Relaxed structures from a DFT study of Ga on Si's site next to a vacancy of C in SiC (P63mc)

They can include metastable forms and reference structures, such as a clean host or a free molecule. Learned potentials proposed many of the starting structures, and made any amorphous part.

A periodic cell (C79GaSi79, net moment 1 μB), relaxed in HSE06:
159
Lattice="-6.1558 10.6622 0 7.6948 -2.6655 -10.0772 -12.3116 -5.3311 0" pbc="T T T"
Si -7.696 -2.664 -10.072
Si -4.618 -2.669 -10.075
Si -9.23 0.005 -10.076
Si -6.151 0.006 -10.074
Si 3.077 -0.005 -10.075
Si 6.153 -0.008 -10.073
Si 1.536 2.666 -10.074
C -6.168 -5.352 -8.185
C -3.071 -5.326 -8.189
C -7.697 -2.662 -8.185
C -4.627 -2.675 -8.187
C -1.546 -2.662 -8.189
C 1.532 -2.687 -8.189
C 4.58 -2.73 -8.183
C -9.225 0.006 -8.187
C -6.145 0.02 -8.186
C -3.091 -0.01 -8.19
C 0.003 -0.014 -8.19
C 3.074 -0.008 -8.186
C -1.559 2.581 -8.24
C -10.767 2.68 -8.188
C -7.687 2.674 -8.189
C -4.581 2.73 -8.185
C 1.533 2.667 -8.187
C -6.143 5.348 -8.191
C 0.061 5.389 -8.238
Si -4.613 -6.218 -7.558
Si -6.167 -3.565 -7.558
Si -3.082 -3.552 -7.559
Si -0.015 -3.546 -7.553
Si -7.69 -0.879 -7.557
Si -4.621 -0.894 -7.56
Si -1.545 -0.886 -7.56
Si 1.539 -0.895 -7.553
Si 4.597 -0.917 -7.554
Si -9.231 1.782 -7.558
Si -6.141 1.806 -7.555
Si -3.074 1.77 -7.564
Si -0.011 1.773 -7.566
Si 3.072 1.778 -7.556
Si -7.689 4.445 -7.556
Ga -1.539 4.44 -7.574
Si 1.536 4.453 -7.565
Si 0.01 7.107 -7.562
Si -4.612 4.516 -7.491
Si -3.138 7.067 -7.489
C -7.702 -6.226 -5.663
C -9.239 -3.554 -5.662
C -6.161 -3.557 -5.666
C -3.079 -3.554 -5.667
C -10.784 -0.883 -5.666
C -7.697 -0.886 -5.663
C -4.62 -0.89 -5.666
C -1.543 -0.886 -5.666
C 1.532 -0.888 -5.66
C -12.314 1.778 -5.664
C -9.233 1.78 -5.663
C -6.152 1.781 -5.663
C -3.081 1.78 -5.667
C -0.011 1.785 -5.667
C -10.773 4.443 -5.665
C -7.693 4.444 -5.665
C -6.158 7.11 -5.662
C -4.625 4.448 -5.621
C -1.569 4.459 -5.578
C -3.087 7.113 -5.62
Si -6.161 -5.335 -5.047
Si -7.698 -2.666 -5.043
Si -4.62 -2.667 -5.049
Si -1.542 -2.663 -5.043
Si -9.24 0.001 -5.042
Si -6.156 0 -5.043
Si -3.081 0.004 -5.046
Si -0.008 0.009 -5.042
Si 3.073 0 -5.038
Si -13.846 2.666 -5.028
Si -10.775 2.664 -5.041
Si -7.693 2.666 -5.04
Si -4.615 2.661 -5.029
Si -1.551 2.676 -5.029
Si 1.53 2.671 -5.044
Si -9.234 5.33 -5.045
Si -6.166 5.338 -5.023
Si -3.083 5.334 -4.988
Si -0.015 5.335 -5.029
Si -4.628 8.003 -5.023
C -10.774 -2.664 -3.151
C -7.694 -2.667 -3.152
C -4.614 -2.67 -3.162
C -9.234 0 -3.151
C -6.153 -0.002 -3.152
C -3.079 0.002 -3.158
C -0.002 0.004 -3.153
C -10.774 2.663 -3.152
C -7.69 2.661 -3.154
C -12.316 5.327 -3.16
C -9.228 5.325 -3.161
C -7.689 7.995 -3.159
C -9.235 -5.331 -3.15
C -12.31 0.003 -3.137
C -13.848 2.665 -3.14
C -4.615 2.663 -3.141
C -1.542 2.66 -3.136
C -6.158 5.333 -3.14
C -3.087 5.336 -3.112
C -4.618 7.998 -3.142
Si -10.774 -4.44 -2.521
Si -7.694 -4.443 -2.523
Si -12.314 -1.778 -2.515
Si -9.233 -1.777 -2.521
Si -6.151 -1.782 -2.531
Si -3.07 -1.776 -2.545
Si -13.849 0.889 -2.504
Si -10.773 0.887 -2.515
Si -7.692 0.884 -2.521
Si -4.615 0.885 -2.518
Si -1.542 0.886 -2.513
Si -9.231 3.545 -2.528
Si -15.388 3.555 -2.516
Si -12.309 3.555 -2.515
Si -6.155 3.552 -2.516
Si -3.078 3.553 -2.504
Si -10.77 6.208 -2.547
Si -7.697 6.22 -2.519
Si -4.623 6.224 -2.501
Si -6.153 8.891 -2.523
C -10.762 6.19 -0.662
C -9.206 8.888 -0.66
C -10.77 -4.44 -0.625
C -12.312 -1.781 -0.619
C -9.226 -1.779 -0.624
C -6.139 -1.788 -0.624
C -13.849 0.892 -0.612
C -10.772 0.885 -0.621
C -7.687 0.877 -0.624
C -4.615 0.882 -0.622
C -1.544 0.88 -0.615
C -9.228 3.533 -0.643
C -15.384 3.557 -0.622
C -12.307 3.561 -0.617
C -6.154 3.551 -0.621
C -3.079 3.551 -0.612
C -13.845 6.221 -0.626
C -7.695 6.218 -0.627
C -4.62 6.223 -0.612
C -6.141 8.892 -0.64
Si -10.725 7.966 -0.082
Si -10.769 -2.666 -0.001
Si -7.684 -2.668 -0.005
Si -9.232 -0.002 -0.001
Si -6.147 -0.012 -0.003
Si -3.084 -0.018 -0.001
Si -10.77 2.662 -0.001
Si -7.692 2.656 -0.003
Si -18.464 5.331 0
Si -15.386 5.334 -0.003
Si -12.301 5.343 -0.003
Si -9.229 5.306 -0.017
Si -7.674 8.003 -0.015

A periodic cell (C79GaSi79, charge +1), relaxed in HSE06:
159
Lattice="-6.1558 10.6622 0 7.6948 -2.6655 -10.0772 -12.3116 -5.3311 0" pbc="T T T"
Si -6.17 -0.003 -10.075
Si -7.704 2.655 -10.075
Si -1.543 2.661 -10.062
Si -3.084 5.329 -10.062
Si -4.613 2.668 -10.045
C -6.155 -5.331 -8.188
C -3.076 -5.332 -8.187
C -7.695 -2.665 -8.187
C -4.616 -2.663 -8.187
C -1.539 -2.666 -8.19
C 1.539 -2.665 -8.187
C 4.616 -2.666 -8.186
C -9.235 -0.001 -8.188
C -6.158 0.002 -8.193
C -3.078 0.004 -8.195
C 0 0 -8.187
C 3.077 0 -8.186
C -10.773 2.664 -8.187
C -7.695 2.663 -8.193
C -4.628 2.659 -8.17
C -1.534 2.662 -8.175
C 1.538 2.665 -8.188
C -6.153 5.329 -8.195
C -3.078 5.337 -8.175
C -0.002 5.33 -8.189
Si -4.613 -6.222 -7.576
Si -3.075 -3.552 -7.557
Si 0 -3.554 -7.559
Si -6.155 -3.549 -7.576
Si -7.696 -0.887 -7.559
Si -4.616 -0.88 -7.565
Si -1.538 -0.888 -7.559
Si 1.536 -0.89 -7.559
Si 4.613 -0.891 -7.578
Si -9.233 1.775 -7.559
Si -3.077 1.779 -7.552
Si 0.001 1.776 -7.552
Si 3.074 1.779 -7.561
Si -7.688 4.439 -7.565
Si -4.615 4.443 -7.552
Si -1.539 4.442 -7.554
Si 1.536 4.441 -7.559
Si -3.081 7.109 -7.553
Si -0.001 7.103 -7.562
Si -6.16 1.775 -7.548
C -7.698 -6.221 -5.653
C -9.234 -3.553 -5.664
C -3.079 -3.555 -5.665
C -6.155 -3.548 -5.652
C -10.772 -0.888 -5.662
C -7.693 -0.889 -5.663
C -4.617 -0.877 -5.68
C -1.539 -0.888 -5.664
C 1.54 -0.889 -5.662
C -12.311 1.776 -5.664
C -9.233 1.779 -5.663
C -6.158 1.776 -5.66
C -3.077 1.779 -5.66
C 0.002 1.776 -5.658
C -10.767 4.44 -5.652
C -7.685 4.436 -5.68
C -4.615 4.444 -5.66
C -1.537 4.444 -5.659
C -6.156 7.107 -5.664
C -3.077 7.112 -5.658
Si -6.156 -5.331 -5.188
Si -7.704 -2.66 -5.046
Si -1.539 -2.665 -5.039
Si -4.604 -2.643 -5.045
Si -9.234 0 -5.042
Si -6.153 0.004 -5.038
Si -3.077 0.003 -5.041
Si -0.002 0 -5.04
Si 3.066 0.007 -5.048
Si -10.773 2.655 -5.046
Si -7.691 2.666 -5.038
Si -4.616 2.666 -5.038
Si -1.538 2.666 -5.038
Si 1.535 2.667 -5.041
Si -9.208 5.33 -5.045
Si -6.153 5.33 -5.04
Si -3.077 5.33 -5.039
Si 0 5.327 -5.041
Si -4.62 7.996 -5.039
Si -1.538 7.985 -5.047
C -9.223 -5.339 -3.157
C -7.68 -2.673 -3.156
C -4.638 -2.583 -3.195
C -9.231 0.001 -3.151
C -6.162 0.012 -3.15
C -3.073 0.008 -3.151
C -13.852 2.68 -3.156
C -10.772 2.682 -3.156
C -7.688 2.654 -3.15
C -9.174 5.271 -3.195
C -6.148 5.329 -3.151
C -7.701 7.993 -3.15
C -10.77 -2.666 -3.15
C -12.309 0.003 -3.15
C 0.003 -0.003 -3.15
C -4.614 2.668 -3.15
C -1.535 2.669 -3.148
C -3.074 5.337 -3.149
C -4.619 7.996 -3.15
Si -10.782 -4.438 -2.514
Si -7.764 -4.408 -2.487
Si -12.313 -1.777 -2.518
Si -9.242 -1.775 -2.513
Si -6.146 -1.755 -2.521
Si -3.085 -1.77 -2.524
Si -13.848 0.879 -2.514
Si -10.774 0.881 -2.513
Si -7.689 0.892 -2.517
Si -4.615 0.892 -2.52
Si -1.538 0.891 -2.519
Si -15.402 3.547 -2.514
Si -12.316 3.477 -2.486
Si -9.21 3.552 -2.521
Si -6.153 3.553 -2.519
Si -3.076 3.555 -2.519
Ga -10.733 6.243 -2.497
Si -7.693 6.21 -2.524
Si -4.617 6.218 -2.518
Si -6.163 8.881 -2.518
C -10.773 -4.444 -0.625
C -12.31 -1.776 -0.623
C -9.233 -1.779 -0.625
C -6.154 -1.775 -0.628
C -13.851 0.89 -0.624
C -10.773 0.89 -0.624
C -7.694 0.889 -0.623
C -4.617 0.889 -0.624
C -1.54 0.887 -0.624
C -15.395 3.551 -0.627
C -12.316 3.562 -0.626
C -9.231 3.554 -0.628
C -6.155 3.553 -0.624
C -3.077 3.555 -0.623
C -13.846 6.211 -0.627
C -7.703 6.216 -0.626
C -4.62 6.218 -0.623
C -9.241 8.881 -0.626
C -6.16 8.883 -0.623
C -10.792 6.209 -0.529
Si -10.773 -2.666 0
Si -7.686 -2.654 -0.001
Si -12.311 0 0
Si -9.23 0.002 0.001
Si -6.155 0.002 0
Si -3.081 -0.004 -0.005
Si -0.004 -0.004 -0.003
Si -10.758 2.667 -0.001
Si -7.693 2.666 0
Si -4.618 2.665 -0.004
Si -1.54 2.665 -0.008
Si -6.162 5.33 -0.002
Si -3.082 5.33 -0.002
Si -7.702 7.992 -0.004
Si -4.626 7.992 0.001

A periodic cell (C79GaSi79, charge -1), relaxed in HSE06:
159
Lattice="-6.1558 10.6622 0 7.6948 -2.6655 -10.0772 -12.3116 -5.3311 0" pbc="T T T"
Si -4.62 -2.672 -10.076
Si -1.536 -2.669 -10.076
Si 1.548 -2.686 -10.068
Si -3.075 -0.009 -10.076
Si 3.071 -0.006 -10.074
Si 6.144 -0.011 -10.072
Si 1.526 2.667 -10.073
Si 4.605 2.659 -10.075
Si -0.019 5.331 -10.056
Si 3.063 5.333 -10.074
Si 1.534 7.994 -10.071
Si 4.594 -2.691 -10.045
Si -3.267 5.189 -10.01
C -6.149 -5.317 -8.185
C -3.069 -5.322 -8.19
C -7.702 -2.668 -8.185
C -4.612 -2.666 -8.186
C -1.522 -2.666 -8.188
C 1.591 -2.719 -8.176
C 4.655 -2.626 -8.167
C -9.22 0.005 -8.185
C -6.156 -0.011 -8.188
C -3.076 -0.015 -8.188
C 0.008 -0.002 -8.186
C 3.077 0.001 -8.185
C -4.625 2.614 -8.216
C -10.745 2.695 -8.184
C -7.688 2.666 -8.195
C -1.583 2.656 -8.222
C 1.527 2.678 -8.185
C -6.172 5.343 -8.219
C 0.086 5.407 -8.214
Si -4.566 4.447 -7.803
Si -4.606 -6.204 -7.558
Si 0.023 -3.559 -7.56
Si -6.154 -3.548 -7.559
Si -3.065 -3.549 -7.559
Si -7.694 -0.889 -7.559
Si -4.612 -0.891 -7.559
Si -1.532 -0.889 -7.558
Si 1.554 -0.911 -7.555
Si -9.224 1.784 -7.559
Si -6.156 1.77 -7.565
Si -3.073 1.77 -7.572
Si -0.03 1.805 -7.565
Si 3.063 1.78 -7.557
Si -7.685 4.441 -7.565
Si 1.536 4.464 -7.557
Si 0.036 7.134 -7.558
Si 4.625 -0.873 -7.55
Ga -1.587 4.604 -7.508
Si -2.957 7.054 -7.465
C -4.565 4.472 -5.777
C -7.691 -6.206 -5.658
C -3.073 -3.551 -5.663
C -9.24 -3.549 -5.663
C -6.154 -3.548 -5.664
C -10.771 -0.879 -5.657
C -7.692 -0.884 -5.664
C -4.614 -0.888 -5.662
C -1.539 -0.888 -5.66
C 1.536 -0.882 -5.66
C -12.306 1.787 -5.655
C -9.226 1.783 -5.664
C -6.148 1.785 -5.673
C -3.07 1.773 -5.668
C -0.01 1.789 -5.666
C -10.765 4.449 -5.663
C -7.679 4.444 -5.675
C -6.15 7.119 -5.663
C -3.066 7.149 -5.587
C -1.535 4.459 -5.527
Si -4.598 2.691 -5.087
Si -6.122 5.332 -5.085
Si -6.153 -5.327 -5.043
Si -7.698 -2.663 -5.045
Si -4.614 -2.664 -5.04
Si -1.539 -2.661 -5.029
Si -12.311 0.008 -5.014
Si -9.233 0.005 -5.04
Si -6.15 0.008 -5.045
Si -3.076 -0.001 -5.031
Si -0.004 0.011 -5.043
Si 3.076 0.004 -5.04
Si -13.839 2.684 -5.017
Si -10.768 2.669 -5.039
Si -7.685 2.668 -5.044
Si -1.544 2.681 -5.024
Si 1.53 2.674 -5.045
Si -9.219 5.331 -5.047
Si -3.067 5.349 -5.021
Si -4.613 8.012 -5.022
C -9.24 -5.332 -3.15
C -10.781 -2.665 -3.154
C -7.704 -2.669 -3.159
C -4.629 -2.677 -3.153
C -6.154 0.001 -3.158
C -0.007 0.003 -3.151
C -10.768 2.664 -3.151
C -7.689 2.663 -3.155
C -4.615 2.674 -3.175
C -12.318 5.322 -3.16
C -9.226 5.325 -3.164
C -6.147 5.328 -3.175
C -12.302 0.007 -3.124
C -9.231 0.003 -3.149
C -3.085 -0.017 -3.129
C -13.847 2.667 -3.134
C -1.547 2.651 -3.129
C -3.095 5.335 -3.127
C -7.711 8 -3.131
C -4.63 8.002 -3.136
Si -10.78 -4.442 -2.521
Si -7.698 -4.447 -2.526
Si -12.32 -1.779 -2.515
Si -9.244 -1.776 -2.528
Si -6.166 -1.779 -2.533
Si -3.115 -1.799 -2.469
Si -13.855 0.885 -2.512
Si -10.768 0.889 -2.508
Si -7.689 0.886 -2.517
Si -4.618 0.893 -2.523
Si -1.548 0.879 -2.503
Si -12.31 3.545 -2.518
Si -9.229 3.549 -2.523
Si -15.395 3.552 -2.515
Si -6.151 3.556 -2.529
Si -3.083 3.555 -2.516
Si -10.775 6.2 -2.54
Si -7.692 6.215 -2.524
Si -4.625 6.222 -2.51
Si -6.166 8.89 -2.512
C -6.203 -1.776 -0.654
C -10.79 6.148 -0.675
C -10.779 -4.444 -0.627
C -12.324 -1.786 -0.62
C -9.258 -1.777 -0.638
C -13.86 0.877 -0.617
C -10.771 0.881 -0.617
C -7.687 0.88 -0.617
C -4.622 0.884 -0.623
C -1.555 0.866 -0.61
C -15.398 3.549 -0.622
C -12.321 3.522 -0.632
C -9.231 3.538 -0.634
C -3.088 3.546 -0.619
C -6.157 3.554 -0.629
C -13.856 6.211 -0.632
C -7.704 6.216 -0.627
C -4.629 6.22 -0.616
C -6.172 8.89 -0.629
C -9.326 8.828 -0.529
Si -10.783 -2.667 -0.002
Si -7.725 -2.663 -0.023
Si -13.859 2.651 0.001
Si -7.694 2.66 0.001
Si -15.394 5.327 -0.005
Si -12.321 5.289 -0.021
Si -9.245 5.318 -0.003

A periodic cell (C79GaSi79, charge +1), relaxed in HSE06:
159
Lattice="-6.1558 10.6622 0 7.6948 -2.6655 -10.0772 -12.3116 -5.3311 0" pbc="T T T"
Si -4.618 -2.669 -10.076
Si 1.538 2.666 -10.074
Si 4.615 2.667 -10.074
C -6.157 -5.338 -8.187
C -3.069 -5.326 -8.188
C -7.697 -2.665 -8.186
C -4.621 -2.674 -8.186
C -1.538 -2.669 -8.188
C 1.539 -2.683 -8.195
C 4.616 -2.684 -8.194
C -9.225 0.004 -8.189
C -6.15 0.003 -8.188
C -3.088 -0.02 -8.189
C 0.003 -0.014 -8.191
C 3.077 -0.002 -8.187
C -1.561 2.579 -8.232
C -10.761 2.683 -8.189
C -7.689 2.668 -8.19
C -4.6 2.673 -8.195
C 1.532 2.668 -8.187
C -6.142 5.339 -8.195
C 0.061 5.392 -8.233
Si -4.61 -6.215 -7.556
Si -6.161 -3.558 -7.556
Si -3.079 -3.553 -7.556
Si -0.01 -3.55 -7.551
Si -7.693 -0.886 -7.557
Si -4.62 -0.899 -7.557
Si -1.541 -0.892 -7.558
Si 1.541 -0.881 -7.552
Si 4.614 -0.882 -7.552
Si -9.232 1.779 -7.557
Si -6.162 1.775 -7.553
Si -3.071 1.751 -7.56
Si -0.006 1.77 -7.562
Si 3.073 1.783 -7.556
Si -7.701 4.437 -7.552
Si 1.541 4.453 -7.562
Si 0.025 7.113 -7.56
Si -4.684 4.407 -7.525
Ga -1.5 4.419 -7.536
Si -3.082 7.183 -7.524
C -7.697 -6.223 -5.662
C -9.238 -3.554 -5.661
C -6.159 -3.556 -5.661
C -3.079 -3.554 -5.661
C -10.78 -0.884 -5.665
C -7.697 -0.888 -5.662
C -4.619 -0.891 -5.661
C -1.54 -0.889 -5.663
C 1.537 -0.89 -5.663
C -12.309 1.777 -5.666
C -9.232 1.778 -5.663
C -6.153 1.778 -5.663
C -3.078 1.774 -5.664
C -0.007 1.781 -5.665
C -10.772 4.443 -5.662
C -7.693 4.443 -5.662
C -4.612 4.45 -5.663
C -6.159 7.109 -5.662
C -3.082 7.099 -5.664
C -1.558 4.453 -5.567
Si -6.155 -5.332 -5.041
Si -7.698 -2.665 -5.042
Si -4.62 -2.668 -5.046
Si -1.544 -2.662 -5.038
Si -12.316 0.004 -5.023
Si -9.239 0 -5.041
Si -6.157 -0.003 -5.042
Si -3.079 -0.003 -5.041
Si -0.004 0.006 -5.041
Si 3.076 0.002 -5.037
Si -13.837 2.665 -5.038
Si -10.771 2.664 -5.04
Si -7.694 2.663 -5.038
Si -4.611 2.654 -5.038
Si -1.545 2.667 -5.023
Si 1.533 2.669 -5.042
Si -9.236 5.331 -5.039
Si -6.165 5.339 -5.033
Si -3.074 5.328 -5.005
Si -4.628 8.001 -5.034
C -9.234 -5.332 -3.151
C -10.774 -2.664 -3.151
C -9.234 0 -3.15
C 0 0.003 -3.154
C -13.852 2.662 -3.152
C -10.774 2.662 -3.153
C -7.692 2.663 -3.153
C -4.616 2.668 -3.152
C -4.615 7.995 -3.153
C -7.696 -2.666 -3.148
C -4.617 -2.668 -3.148
C -12.308 0.003 -3.136
C -6.155 0 -3.148
C -3.078 -0.001 -3.147
C -1.541 2.659 -3.136
C -12.313 5.328 -3.148
C -9.233 5.328 -3.148
C -6.155 5.331 -3.149
C -3.09 5.337 -3.129
C -7.693 7.997 -3.148
Si -10.773 -4.44 -2.521
Si -7.698 -4.445 -2.523
Si -12.312 -1.777 -2.515
Si -9.238 -1.776 -2.522
Si -6.16 -1.776 -2.539
Si -3.075 -1.776 -2.536
Si -13.85 0.887 -2.511
Si -10.772 0.887 -2.514
Si -7.698 0.888 -2.522
Si -4.616 0.891 -2.522
Si -1.536 0.887 -2.514
Si -12.31 3.549 -2.521
Si -9.234 3.544 -2.526
Si -15.389 3.554 -2.52
Si -6.157 3.554 -2.519
Si -3.077 3.554 -2.511
Si -10.773 6.212 -2.537
Si -7.695 6.218 -2.517
Si -4.622 6.223 -2.507
Si -6.15 8.891 -2.525
C -10.77 -4.44 -0.626
C -12.311 -1.78 -0.62
C -9.231 -1.778 -0.624
C -6.159 -1.776 -0.615
C -13.851 0.889 -0.619
C -10.772 0.884 -0.621
C -7.693 0.884 -0.625
C -4.616 0.89 -0.625
C -1.539 0.884 -0.619
C -9.234 3.54 -0.64
C -15.387 3.554 -0.626
C -12.309 3.553 -0.624
C -6.156 3.554 -0.624
C -3.079 3.554 -0.619
C -13.85 6.218 -0.626
C -10.772 6.211 -0.614
C -7.696 6.219 -0.625
C -4.621 6.222 -0.617
C -9.229 8.886 -0.613
C -6.146 8.892 -0.641
Si -10.773 7.994 -0.149
Si -12.306 -5.33 -0.001
Si -10.773 -2.666 -0.001
Si -7.705 -2.673 -0.009
Si -9.234 -0.001 -0.001
Si -6.154 0.011 -0.009
Si -3.078 0.009 -0.005
Si -16.927 2.668 0
Si -13.85 2.664 0
Si -10.771 2.658 0
Si -7.695 2.663 -0.004
Si -4.617 2.671 0
Si -1.539 2.664 0
Si -15.393 5.329 -0.004
Si -12.32 5.324 -0.007
Si -9.222 5.306 -0.005
Si -7.669 7.998 -0.005

A periodic cell (C79GaSi79, net moment 1 μB), relaxed in HSE06:
159
Lattice="-6.1558 10.6622 0 7.6948 -2.6655 -10.0772 -12.3116 -5.3311 0" pbc="T T T"
Si 1.545 -2.672 -10.074
Si 4.602 -2.677 -10.063
Si 3.074 -0.001 -10.075
Si 6.149 -0.007 -10.075
Si 1.531 2.665 -10.075
Si 4.609 2.663 -10.075
Si 0.001 5.33 -10.076
Si 1.537 7.995 -10.074
C -6.153 -5.328 -8.187
C -3.063 -5.326 -8.19
C -7.7 -2.664 -8.186
C -4.618 -2.673 -8.188
C -1.532 -2.669 -8.189
C 1.551 -2.675 -8.183
C 4.625 -2.655 -8.178
C -9.229 0.006 -8.188
C -6.154 -0.003 -8.188
C -3.085 -0.024 -8.191
C 0.002 -0.007 -8.19
C 3.076 0.004 -8.186
C -4.607 2.649 -8.205
C -1.569 2.593 -8.236
C -10.76 2.686 -8.187
C -7.687 2.668 -8.193
C 1.527 2.673 -8.187
C -6.134 5.343 -8.207
C 0.053 5.397 -8.226
Si -4.607 -6.211 -7.558
Si -6.159 -3.554 -7.558
Si -3.073 -3.553 -7.559
Si 0.008 -3.548 -7.555
Si -7.697 -0.886 -7.558
Si -4.619 -0.899 -7.559
Si -1.538 -0.893 -7.559
Si 1.542 -0.886 -7.553
Si 4.617 -0.877 -7.551
Si -9.23 1.783 -7.559
Si -6.155 1.775 -7.561
Si -3.073 1.75 -7.569
Si -0.017 1.78 -7.566
Si 3.068 1.784 -7.557
Si -7.681 4.44 -7.561
Si -4.592 4.438 -7.638
Si 1.531 4.458 -7.561
Si 0.017 7.124 -7.559
Ga -1.542 4.458 -7.541
Si -3.057 7.155 -7.475
C -7.696 -6.212 -5.66
C -6.158 -3.552 -5.664
C -3.076 -3.554 -5.664
C -9.24 -3.549 -5.662
C -10.781 -0.88 -5.663
C -7.696 -0.885 -5.663
C -4.618 -0.891 -5.663
C -1.541 -0.889 -5.662
C 1.533 -0.88 -5.66
C -12.313 1.784 -5.661
C -9.23 1.781 -5.665
C -6.15 1.781 -5.669
C -3.076 1.771 -5.669
C -0.012 1.787 -5.667
C -10.769 4.446 -5.665
C -7.683 4.443 -5.671
C -4.587 4.461 -5.715
C -6.154 7.116 -5.662
C -1.558 4.459 -5.563
C -3.078 7.139 -5.607
Si -4.604 2.672 -5.061
Si -6.143 5.337 -5.059
Si -6.155 -5.329 -5.044
Si -7.698 -2.663 -5.043
Si -4.618 -2.667 -5.044
Si -1.543 -2.662 -5.035
Si -12.32 0.008 -5.024
Si -9.238 0.003 -5.042
Si -6.154 0.001 -5.043
Si -3.079 -0.003 -5.036
Si -0.008 0.011 -5.041
Si 3.075 0.006 -5.038
Si -13.841 2.681 -5.021
Si -10.772 2.667 -5.042
Si -7.689 2.665 -5.044
Si -1.55 2.674 -5.026
Si 1.529 2.673 -5.044
Si -9.226 5.33 -5.047
Si -3.075 5.347 -5.011
Si -4.625 8.014 -5.02
C -10.778 -2.665 -3.153
C -7.698 -2.668 -3.152
C -4.622 -2.676 -3.153
C -9.234 -0.001 -3.151
C -6.154 -0.002 -3.153
C -0.006 0.004 -3.151
C -10.773 2.661 -3.154
C -7.69 2.66 -3.157
C -4.616 2.67 -3.163
C -12.316 5.324 -3.158
C -9.228 5.323 -3.162
C -6.151 5.329 -3.163
C -9.238 -5.331 -3.15
C -12.31 0.003 -3.135
C -3.083 -0.01 -3.14
C -13.85 2.666 -3.138
C -1.546 2.656 -3.135
C -3.092 5.337 -3.127
C -7.703 7.997 -3.141
C -4.626 8.001 -3.139
Si -10.778 -4.441 -2.521
Si -7.697 -4.446 -2.525
Si -12.317 -1.779 -2.516
Si -9.24 -1.778 -2.525
Si -6.158 -1.781 -2.53
Si -3.096 -1.789 -2.505
Si -13.854 0.887 -2.511
Si -10.772 0.886 -2.515
Si -7.693 0.884 -2.521
Si -4.618 0.89 -2.522
Si -1.545 0.883 -2.509
Si -12.31 3.547 -2.519
Si -9.232 3.543 -2.529
Si -15.393 3.554 -2.516
Si -6.154 3.554 -2.525
Si -3.081 3.555 -2.514
Si -10.773 6.201 -2.544
Si -7.694 6.215 -2.524
Si -4.625 6.223 -2.508
Si -6.161 8.892 -2.517
C -10.778 6.166 -0.66
C -10.775 -4.444 -0.626
C -12.317 -1.785 -0.621
C -9.24 -1.781 -0.63
C -6.168 -1.784 -0.626
C -13.856 0.882 -0.618
C -10.773 0.878 -0.622
C -7.689 0.877 -0.623
C -4.62 0.886 -0.623
C -1.551 0.874 -0.614
C -12.315 3.535 -0.627
C -9.232 3.53 -0.643
C -3.084 3.55 -0.619
C -15.393 3.551 -0.622
C -6.157 3.552 -0.628
C -13.85 6.213 -0.629
C -7.701 6.214 -0.628
C -4.626 6.221 -0.617
C -9.275 8.855 -0.578
C -6.161 8.89 -0.634
Si -10.775 -2.668 -0.002
Si -7.706 -2.67 -0.016
Si -12.315 -0.007 0.001
Si -9.232 -0.005 -0.001
Si -13.855 2.657 0
Si -10.772 2.652 -0.002
Si -7.694 2.657 -0.004
Si -15.392 5.328 -0.005
Si -12.317 5.305 -0.016
Si -9.233 5.3 -0.014
Si -10.838 7.91 -0.03
Si -4.625 7.999 0.001
